Relaxed structures from a DFT study of Se on N's site in Si3N4 (P63/m)

They can include metastable forms and reference structures, such as a clean host or a free molecule. Learned potentials proposed many of the starting structures, and made any amorphous part.

A periodic cell (N95SeSi72, charge -3), relaxed in DD-r2SCAN (24.8% exact exchange):
168
Lattice="0 -13.1054 0 11.3496 -6.5527 0 -3.7832 6.5527 11.5686" pbc="T T T"
N 8.576 -15.261 0.732
Si 5.366 -14.612 0.735
Si 9.969 -14.238 0.744
N 5.159 -12.909 0.699
N 1.384 -11.13 0.744
N 8.954 -11.128 0.689
Si 7.371 -10.445 0.655
N -0.006 -8.731 0.747
N 4.796 -8.698 0.719
N 7.57 -8.73 0.685
Si 1.58 -8.062 0.728
Si 9.15 -8.057 0.717
Si 6.198 -7.696 0.718
N 1.397 -6.346 0.713
N 8.959 -6.344 0.735
N 5.151 -4.586 0.716
Si 3.573 -3.889 0.722
N 1.011 -2.163 0.72
N 3.779 -2.185 0.721
Si 2.406 -1.146 0.727
Si -0.2 -10.447 0.771
N 6.536 -10.963 2.009
N 3.788 -10.903 2.149
N 0.006 -4.36 2.145
N 10.365 -17.534 2.206
Si 7.778 -15.768 2.186
N 6.194 -15.078 2.177
N 2.35 -13.309 2.165
N 9.939 -13.289 2.186
Si 5.149 -11.97 2.179
Si 2.222 -11.587 2.188
Si 9.749 -11.546 2.179
Si 3.997 -9.205 2.171
N 2.418 -8.5 2.164
N 9.979 -8.49 2.158
N 6.167 -6.745 2.154
Si 1.366 -5.401 2.164
Si 8.942 -5.416 2.192
Si 5.98 -5.034 2.167
N 2.767 -4.396 2.155
N 7.569 -4.372 2.166
Si 0.198 -2.652 2.174
N 8.948 -10.944 3.544
N 8.646 -15.354 3.609
Si 5.33 -14.582 3.624
Si 10.007 -14.263 3.631
N 5.084 -12.901 3.584
N 1.432 -11.131 3.644
Si -0.168 -10.474 3.645
Si 7.187 -10.507 3.553
N 0.024 -8.767 3.604
N 4.765 -8.651 3.608
N 7.503 -8.748 3.587
Si 1.59 -8.061 3.617
Si 9.098 -8.117 3.613
Si 6.181 -7.679 3.614
N 8.941 -6.372 3.622
N 1.403 -6.346 3.599
N 5.13 -4.61 3.604
Si 3.551 -3.898 3.616
N 0.99 -2.162 3.623
N 3.75 -2.197 3.596
Si 2.398 -1.143 3.623
Se 7.588 -12.938 5.066
Si 5.653 -11.712 5.066
Si 2.357 -11.576 5.068
Si 9.558 -11.632 5.064
N 3.927 -10.884 5.067
Si 4.005 -9.199 5.065
N 2.417 -8.501 5.064
N -1.136 -6.775 5.065
N 6.163 -6.733 5.061
Si 1.278 -5.404 5.057
Si 8.935 -5.419 5.067
Si 5.986 -5.011 5.056
N -0.09 -4.378 5.061
N 2.724 -4.4 5.05
N 7.575 -4.359 5.06
Si 0.159 -2.686 5.061
Si 7.758 -2.62 5.062
N 6.075 -2.13 5.061
N -1.401 -1.945 5.063
N 2.368 -0.2 5.062
N -0.981 2.112 5.074
N 8.647 -15.356 6.516
N 5.082 -12.899 6.546
N 1.43 -11.13 6.494
Si -0.17 -10.473 6.505
N 0.022 -8.766 6.535
N 4.764 -8.651 6.522
N 7.503 -8.749 6.536
Si 1.589 -8.062 6.51
Si 9.098 -8.118 6.513
Si -1.343 -7.709 6.499
Si 6.181 -7.681 6.509
N 8.943 -6.372 6.512
N 1.403 -6.347 6.514
N 5.132 -4.61 6.505
Si 3.553 -3.898 6.483
N 0.99 -2.161 6.499
N 3.751 -2.196 6.517
Si 5.331 -1.474 6.499
Si 2.398 -1.142 6.5
N 8.948 -10.944 6.585
Si 7.187 -10.508 6.576
N -1.412 -6.737 7.944
Si 1.367 -5.403 7.949
Si 5.984 -5.036 7.943
N 2.768 -4.397 7.936
Si 0.2 -2.652 7.948
Si 7.78 -2.664 7.939
N 6.199 -1.968 7.945
Si -2.406 1.136 7.942
Si 5.146 -11.968 7.951
N 3.784 -10.902 7.988
Si 3.993 -9.204 7.96
N 2.414 -8.503 7.965
N 6.17 -6.747 7.969
Si -1.6 -4.993 7.95
N 0.007 -4.36 7.976
N 7.571 -4.374 7.954
N -1.371 -1.939 7.967
N 2.349 -0.201 7.958
Si 2.217 1.52 7.951
N -0.985 2.126 7.951
N 6.534 -10.961 8.121
N -0.011 -8.732 9.4
N 4.792 -8.696 9.412
N 7.571 -8.732 9.439
Si 1.577 -8.062 9.402
Si -1.383 -7.684 9.388
Si 6.198 -7.699 9.407
N 1.393 -6.349 9.395
N -2.395 -4.576 9.441
N 5.159 -4.584 9.387
Si 3.579 -3.889 9.361
N 1.01 -2.158 9.4
N 3.783 -2.182 9.384
Si -2.199 -1.508 9.406
Si 5.369 -1.502 9.387
Si 2.409 -1.144 9.393
N -2.384 0.208 9.403
N 5.156 0.201 9.432
N 1.375 1.974 9.401
Si -0.205 2.661 9.393
N -2.769 4.39 9.395
Si 7.371 -10.446 9.474
N 2.409 -8.514 10.849
N -1.407 -6.754 10.848
Si 1.382 -5.404 10.841
Si 5.993 -5.036 10.832
N 2.778 -4.391 10.787
N 7.575 -4.362 10.829
Si 0.214 -2.656 10.847
Si 7.776 -2.654 10.84
N 6.203 -1.952 10.839
N 2.378 -0.197 10.84
Si -2.408 1.153 10.84
Si 2.206 1.52 10.842
N -1.009 2.164 10.841
Si 5.161 -11.953 10.86
N 3.788 -10.911 10.859
N 6.56 -10.941 10.913
Si 3.992 -9.204 10.854
N 6.17 -6.752 10.853
Si -1.569 -5.034 10.867
N 0.013 -4.362 10.854
N -1.366 -1.954 10.853

A periodic cell (N95SeSi72, charge +1), relaxed in r2SCAN:
168
Lattice="0 -13.173 0 11.4081 -6.5865 0 -3.8027 6.5865 11.6245" pbc="T T T"
N 8.625 -15.357 0.738
Si 5.405 -14.684 0.727
Si 10.029 -14.34 0.728
N 5.243 -12.967 0.741
N 1.371 -11.217 0.712
N 8.985 -11.215 0.731
Si -0.218 -10.526 0.715
Si 7.403 -10.5 0.736
N -0.007 -8.804 0.738
N 4.83 -8.762 0.717
N 7.604 -8.786 0.734
Si 1.59 -8.144 0.709
Si 9.19 -8.113 0.716
Si 6.229 -7.736 0.725
N 1.441 -6.393 0.653
N 8.975 -6.398 0.705
N 5.162 -4.605 0.719
Si 3.604 -3.853 0.685
N 1.01 -2.156 0.722
N 3.805 -2.146 0.701
Si 2.408 -1.13 0.721
Si 1.393 -5.305 1.982
Si 2.242 -11.627 2.146
N 2.411 -8.799 2.1
N 2.758 -4.266 2.125
N 10.373 -17.679 2.152
Si 7.8 -15.858 2.18
N 6.219 -15.158 2.182
N 10.038 -13.391 2.19
N 2.353 -13.35 2.189
Si 5.229 -12.045 2.195
Si 9.813 -11.666 2.181
N 3.847 -11.022 2.188
N 6.603 -10.998 2.19
Si 4.065 -9.317 2.154
N 10.022 -8.547 2.177
N 6.174 -6.79 2.182
Si 8.928 -5.468 2.159
Si 5.976 -5.063 2.182
N -0.014 -4.37 2.165
N 7.576 -4.398 2.18
Si 0.2 -2.64 2.175
N 8.604 -15.355 3.635
Si 5.399 -14.7 3.638
Si 10.014 -14.35 3.633
N 5.257 -12.984 3.641
N 8.99 -11.208 3.634
N 1.43 -10.994 3.63
Si -0.332 -10.606 3.625
Si 7.404 -10.497 3.639
N -0.103 -8.912 3.629
Si 1.579 -8.865 3.633
N 4.809 -8.777 3.635
N 7.591 -8.784 3.635
Si 9.178 -8.11 3.627
Si 6.208 -7.741 3.635
Se 2.025 -6.599 3.635
N 8.965 -6.395 3.623
N 5.125 -4.613 3.635
Si 3.56 -3.858 3.634
N 1.006 -2.156 3.63
N 3.794 -2.155 3.634
Si 2.407 -1.133 3.631
Si 5.228 -12.046 5.089
Si 2.242 -11.628 5.114
N 3.847 -11.022 5.082
N 6.603 -10.999 5.088
Si 4.065 -9.318 5.115
N -1.371 -6.804 5.076
N 6.174 -6.79 5.088
Si 8.928 -5.468 5.086
Si -1.596 -5.08 5.087
Si 5.976 -5.064 5.088
N -0.014 -4.37 5.102
N 7.576 -4.398 5.081
N 2.759 -4.266 5.143
Si 7.8 -2.684 5.089
Si 0.2 -2.641 5.084
N -1.387 -1.962 5.077
N 6.219 -1.985 5.095
N 2.353 -0.177 5.073
N -1.035 2.081 5.098
N 2.411 -8.799 5.166
Si 1.394 -5.305 5.288
N 8.625 -15.356 6.531
N 5.241 -12.966 6.545
N 1.371 -11.216 6.546
N 8.984 -11.215 6.537
Si -0.217 -10.524 6.534
Si 7.401 -10.503 6.544
N -0.006 -8.802 6.52
N 7.602 -8.789 6.538
Si 9.189 -8.117 6.537
Si -1.379 -7.753 6.537
Si 6.229 -7.738 6.545
N 8.975 -6.4 6.536
N 1.01 -2.156 6.537
Si 2.408 -1.13 6.541
N 4.831 -8.764 6.553
Si 1.591 -8.142 6.557
N 1.442 -6.391 6.617
N 5.164 -4.606 6.552
Si 3.606 -3.853 6.583
N 3.806 -2.146 6.566
Si 5.405 -1.51 6.551
Si 5.189 -12.016 7.992
N 3.805 -10.978 7.987
N 6.589 -10.996 7.992
Si 4.015 -9.263 8.005
N 2.429 -8.564 8.012
N -1.401 -6.797 7.984
N 6.192 -6.791 7.997
Si -1.583 -5.072 7.989
Si 6.01 -5.066 7.999
N 0.014 -4.397 7.998
N 2.787 -4.387 8.021
N 7.603 -4.391 7.987
Si 0.214 -2.674 7.991
Si 7.818 -2.677 7.991
N -1.376 -1.985 7.98
N 6.236 -1.975 7.997
N 2.39 -0.197 7.998
Si -2.431 1.15 7.97
Si 2.212 1.522 8.001
N -1.025 2.168 7.979
Si 1.402 -5.431 8.062
Si 7.396 -10.501 9.442
N 0.004 -8.778 9.43
N 7.605 -8.785 9.447
Si -1.378 -7.742 9.44
Si 6.225 -7.744 9.448
N -2.423 -4.614 9.435
N 1.02 -2.173 9.441
Si -2.21 -1.529 9.429
Si 5.398 -1.519 9.445
Si 2.423 -1.152 9.447
N -2.387 0.196 9.408
N 5.21 0.204 9.437
N 1.373 1.976 9.444
Si -0.208 2.681 9.424
N -2.779 4.411 9.441
N 4.825 -8.765 9.454
Si 1.598 -8.109 9.462
N 1.422 -6.384 9.49
N 5.182 -4.616 9.457
Si 3.601 -3.902 9.47
N 3.807 -2.189 9.459
Si -2.404 1.153 10.834
Si 5.173 -12.025 10.887
N 3.799 -10.979 10.897
N 6.583 -11.011 10.89
Si 4.016 -9.266 10.904
N 2.433 -8.565 10.908
N -1.411 -6.784 10.887
N 6.204 -6.799 10.906
Si 1.391 -5.425 10.927
Si -1.589 -5.064 10.884
Si 6.023 -5.073 10.902
N 0.004 -4.391 10.909
N 2.788 -4.404 10.915
N 7.619 -4.396 10.895
Si 0.212 -2.674 10.889
Si 7.819 -2.673 10.892
N -1.376 -1.981 10.878
N 6.232 -1.977 10.896
N 2.387 -0.201 10.899
Si 2.205 1.523 10.898
N -1.02 2.199 10.874

A periodic cell (N95SeSi72, charge -1), relaxed in r2SCAN:
168
Lattice="0 -13.173 0 11.4081 -6.5865 0 -3.8027 6.5865 11.6245" pbc="T T T"
N 8.62 -15.335 0.72
Si 5.395 -14.698 0.72
Si 10.037 -14.34 0.709
N 5.166 -12.986 0.707
N 1.365 -11.213 0.723
N 8.99 -11.205 0.739
Si -0.212 -10.494 0.714
Si 7.402 -10.493 0.738
N 0.006 -8.785 0.687
N 4.83 -8.785 0.73
N 7.628 -8.771 0.709
Si 1.589 -8.109 0.699
Si 6.227 -7.738 0.732
N 1.416 -6.388 0.71
N 8.975 -6.348 0.747
N 5.175 -4.569 0.701
Si 3.578 -3.908 0.714
N 1.118 -2.269 0.692
N 3.815 -2.2 0.726
Si 2.439 -1.165 0.721
Si 9.253 -8.07 0.81
N 6.581 -11.112 2.149
N 10.369 -17.522 2.157
Si 7.807 -15.813 2.178
N 6.23 -15.107 2.182
N 2.389 -13.392 2.177
N 10.035 -13.415 2.163
Si 5.139 -12.053 2.164
Si 2.187 -11.668 2.182
Si 9.834 -11.701 2.173
N 3.782 -10.992 2.169
Si 3.978 -9.278 2.163
N 2.405 -8.567 2.155
N 10.268 -8.377 2.157
N 6.059 -6.736 2.151
Si 1.393 -5.456 2.173
Si 8.953 -5.361 2.182
Si 5.981 -5.014 2.166
N 0.004 -4.427 2.168
N 2.795 -4.436 2.171
N 7.568 -4.343 2.165
Si 0.277 -2.724 2.15
N 8.613 -15.323 3.634
Si 5.382 -14.689 3.638
Si 10.039 -14.342 3.633
N 5.17 -12.973 3.637
N 8.981 -11.391 3.635
N 1.4 -11.148 3.632
Si 7.379 -10.761 3.635
Si -0.217 -10.517 3.631
N 0.001 -8.796 3.631
N 4.708 -8.744 3.631
Se 7.89 -8.683 3.633
Si 1.587 -8.129 3.628
Si 6.009 -7.627 3.632
N 1.426 -6.401 3.63
N 9.02 -6.241 3.632
N 5.167 -4.568 3.633
Si 3.568 -3.898 3.633
N 1.131 -2.347 3.633
N 3.801 -2.19 3.634
Si 2.401 -1.166 3.634
Si -0.834 -0.627 3.632
Si 5.14 -12.053 5.11
Si 2.188 -11.668 5.08
N 6.581 -11.112 5.121
N 3.783 -10.992 5.098
Si 3.979 -9.279 5.1
N 2.405 -8.567 5.101
N -1.373 -6.829 5.103
N 6.059 -6.736 5.113
Si 1.394 -5.455 5.087
Si 8.952 -5.362 5.081
Si -1.574 -5.114 5.096
Si 5.98 -5.013 5.1
N 0.004 -4.427 5.097
N 2.795 -4.435 5.095
N 7.567 -4.344 5.1
Si 0.277 -2.724 5.116
Si 7.806 -2.639 5.091
N 6.229 -1.934 5.094
N -1.14 -1.79 5.108
N 2.389 -0.22 5.091
N -1.04 2.236 5.105
N 8.617 -15.335 6.548
N 1.366 -11.214 6.539
N 8.99 -11.205 6.531
Si -0.211 -10.495 6.547
Si 7.402 -10.493 6.533
N 4.832 -8.786 6.534
Si 9.253 -8.071 6.454
Si 6.229 -7.737 6.531
N 1.418 -6.387 6.549
N 8.973 -6.349 6.516
N 3.815 -2.2 6.543
Si 2.439 -1.166 6.548
N 5.166 -12.986 6.568
N 0.006 -8.786 6.575
N 7.628 -8.771 6.556
Si 1.589 -8.109 6.553
Si -1.373 -7.755 6.556
N 5.174 -4.569 6.565
Si 3.578 -3.906 6.553
N 1.119 -2.269 6.574
Si 5.394 -1.525 6.56
Si 5.181 -12.022 8.004
N 3.801 -10.98 7.997
N 6.589 -11.003 7.987
Si 4.021 -9.266 7.993
N 2.437 -8.558 7.998
N -1.406 -6.791 7.999
N 6.183 -6.786 7.987
Si 1.381 -5.432 7.997
Si -1.59 -5.066 7.992
Si 6.009 -5.057 7.999
N -0.001 -4.394 8.002
N 2.788 -4.424 8.008
N 7.601 -4.384 7.999
Si 0.224 -2.676 7.991
Si 7.813 -2.671 7.999
N 6.235 -1.96 8.013
N -1.351 -1.945 7.96
N 2.389 -0.209 7.997
Si -2.432 1.155 7.98
Si 2.21 1.514 7.988
N -1.024 2.173 7.993
Si 7.393 -10.497 9.439
N 4.831 -8.764 9.443
N 7.612 -8.782 9.434
Si 1.594 -8.108 9.447
Si -1.381 -7.744 9.449
Si 6.233 -7.738 9.436
N 1.407 -6.384 9.445
N -2.429 -4.616 9.443
N 3.808 -2.195 9.449
Si -2.2 -1.521 9.411
N -2.402 0.203 9.431
N 1.375 1.972 9.436
Si -0.212 2.67 9.441
N -2.778 4.407 9.442
N 0.002 -8.785 9.453
N 5.178 -4.611 9.456
Si 3.592 -3.911 9.456
N 1.029 -2.184 9.451
Si 5.402 -1.517 9.478
Si 2.424 -1.156 9.451
N 5.206 0.207 9.459
Si 5.177 -12.016 10.909
N 3.799 -10.971 10.889
N 6.582 -10.996 10.89
Si 4.016 -9.258 10.893
N 2.436 -8.549 10.895
N -1.414 -6.794 10.898
N 6.199 -6.791 10.891
Si 1.378 -5.433 10.896
Si -1.595 -5.07 10.897
Si 6.016 -5.065 10.903
N -0.003 -4.394 10.895
N 2.786 -4.417 10.908
N 7.605 -4.394 10.89
Si 0.215 -2.679 10.895
Si 7.827 -2.676 10.901
N -1.368 -1.97 10.876
N 6.252 -1.944 10.929
N 2.382 -0.201 10.9
Si -2.424 1.151 10.884
Si 2.208 1.527 10.892
N -1.016 2.159 10.885

A periodic cell (N95SeSi72, charge -3), relaxed in r2SCAN:
168
Lattice="0 -13.173 0 11.4081 -6.5865 0 -3.8027 6.5865 11.6245" pbc="T T T"
N 8.621 -15.339 0.735
Si 5.394 -14.688 0.738
Si 10.02 -14.311 0.747
N 5.186 -12.976 0.701
N 1.39 -11.188 0.747
N 8.999 -11.186 0.692
Si 7.408 -10.499 0.659
N 7.609 -8.776 0.69
N 4.821 -8.743 0.722
Si 1.588 -8.104 0.732
Si 9.198 -8.099 0.721
Si 6.23 -7.736 0.722
N 1.404 -6.379 0.717
N 9.005 -6.378 0.739
N 5.177 -4.61 0.719
Si 3.592 -3.909 0.725
N 1.016 -2.174 0.723
N 3.799 -2.196 0.724
Si 2.418 -1.152 0.73
Si -0.201 -10.501 0.775
N -0.006 -8.777 0.75
N 6.569 -11.02 2.019
N 10.417 -17.625 2.216
Si 7.818 -15.85 2.196
N 6.227 -15.156 2.187
N 2.361 -13.377 2.176
N 9.99 -13.357 2.197
Si 5.175 -12.033 2.188
Si 2.232 -11.646 2.199
Si 9.8 -11.605 2.189
N 3.807 -10.96 2.16
Si 4.017 -9.253 2.181
N 2.431 -8.544 2.174
N 10.032 -8.533 2.168
N 6.198 -6.779 2.165
Si 1.373 -5.429 2.174
Si 8.988 -5.445 2.203
Si 6.011 -5.06 2.177
N 0.006 -4.382 2.155
N 2.781 -4.419 2.166
N 7.608 -4.395 2.176
Si 0.2 -2.665 2.184
N 8.69 -15.433 3.626
Si 5.358 -14.657 3.641
Si 10.058 -14.336 3.648
N 5.108 -12.968 3.599
N 8.996 -10.996 3.56
Si 7.223 -10.563 3.573
N 0.023 -8.812 3.621
N 7.542 -8.794 3.605
N 4.79 -8.695 3.626
Si 9.146 -8.159 3.63
Si 1.598 -8.102 3.634
Si 6.213 -7.719 3.632
N 1.411 -6.379 3.616
N 8.988 -6.406 3.64
N 5.156 -4.634 3.622
Si 3.57 -3.918 3.633
N 0.996 -2.172 3.641
N 3.77 -2.209 3.614
Si 2.411 -1.148 3.641
N 1.437 -11.189 3.662
Si -0.17 -10.529 3.662
Se 7.628 -13.003 5.09
Si 5.686 -11.765 5.091
Si 9.607 -11.69 5.089
Si 2.367 -11.636 5.093
N 3.944 -10.938 5.092
Si 4.024 -9.245 5.089
N 2.43 -8.543 5.088
N -1.14 -6.81 5.089
N 6.194 -6.767 5.086
Si 1.286 -5.431 5.081
Si 8.981 -5.447 5.092
Si 6.017 -5.037 5.08
N -0.09 -4.401 5.085
N 2.739 -4.425 5.074
N 7.613 -4.382 5.085
Si 0.16 -2.699 5.086
Si 7.798 -2.635 5.087
N 6.107 -2.14 5.086
N -1.406 -1.954 5.087
N 2.38 -0.2 5.087
N -0.987 2.123 5.099
N 8.691 -15.435 6.548
N 1.435 -11.188 6.525
Si -0.172 -10.527 6.537
Si 9.146 -8.16 6.545
Si 1.597 -8.103 6.541
Si -1.35 -7.749 6.531
Si 6.213 -7.721 6.54
N 1.41 -6.38 6.545
N 8.99 -6.406 6.544
N 5.158 -4.634 6.537
Si 3.572 -3.918 6.514
N 0.996 -2.171 6.53
N 3.771 -2.208 6.548
Si 5.359 -1.481 6.531
Si 2.411 -1.148 6.531
N 5.107 -12.966 6.579
N 8.997 -10.996 6.619
Si 7.224 -10.564 6.605
N 0.022 -8.811 6.567
N 7.542 -8.794 6.567
N 4.788 -8.695 6.553
Si 5.173 -12.031 7.992
N 3.803 -10.958 8.027
Si 4.014 -9.251 7.998
N 2.427 -8.547 8.003
N -1.42 -6.771 7.983
N 6.201 -6.782 8.007
Si 1.375 -5.43 7.987
Si 6.014 -5.062 7.981
Si -1.607 -5.018 7.989
N 0.007 -4.382 8.014
N 2.782 -4.42 7.974
N 7.61 -4.397 7.992
Si 0.202 -2.665 7.987
Si 7.82 -2.678 7.978
N 6.231 -1.979 7.984
N -1.376 -1.947 8.006
N 2.36 -0.201 7.997
Si -2.419 1.142 7.981
Si 2.228 1.528 7.989
N -0.991 2.136 7.99
N 6.567 -11.019 8.159
N -0.011 -8.777 9.446
Si 1.585 -8.104 9.447
Si -1.39 -7.724 9.433
N 1.401 -6.382 9.44
N 5.185 -4.608 9.432
Si 3.597 -3.909 9.406
N 1.016 -2.169 9.446
N 3.803 -2.193 9.429
Si 5.397 -1.51 9.433
Si 2.421 -1.15 9.439
N -2.396 0.208 9.448
N 1.382 1.984 9.446
Si -0.207 2.674 9.439
N -2.783 4.413 9.44
Si 7.408 -10.501 9.52
N 7.61 -8.777 9.484
N 4.817 -8.741 9.457
Si 6.23 -7.739 9.452
N -2.408 -4.6 9.487
Si -2.21 -1.516 9.452
N 5.183 0.201 9.479
N 2.792 -4.415 10.839
Si 5.187 -12.015 10.914
N 3.807 -10.968 10.911
Si 4.012 -9.251 10.906
N 2.422 -8.558 10.901
N -1.416 -6.789 10.901
N 6.201 -6.787 10.905
Si 1.389 -5.432 10.892
Si -1.578 -5.06 10.919
Si 6.023 -5.062 10.884
N 0.013 -4.385 10.906
N 7.614 -4.385 10.881
Si 0.215 -2.67 10.9
Si 7.816 -2.667 10.893
N -1.372 -1.964 10.906
N 6.235 -1.962 10.892
N 2.39 -0.198 10.893
Si -2.42 1.159 10.893
Si 2.217 1.528 10.895
N -1.014 2.174 10.894
N 6.593 -10.999 10.966
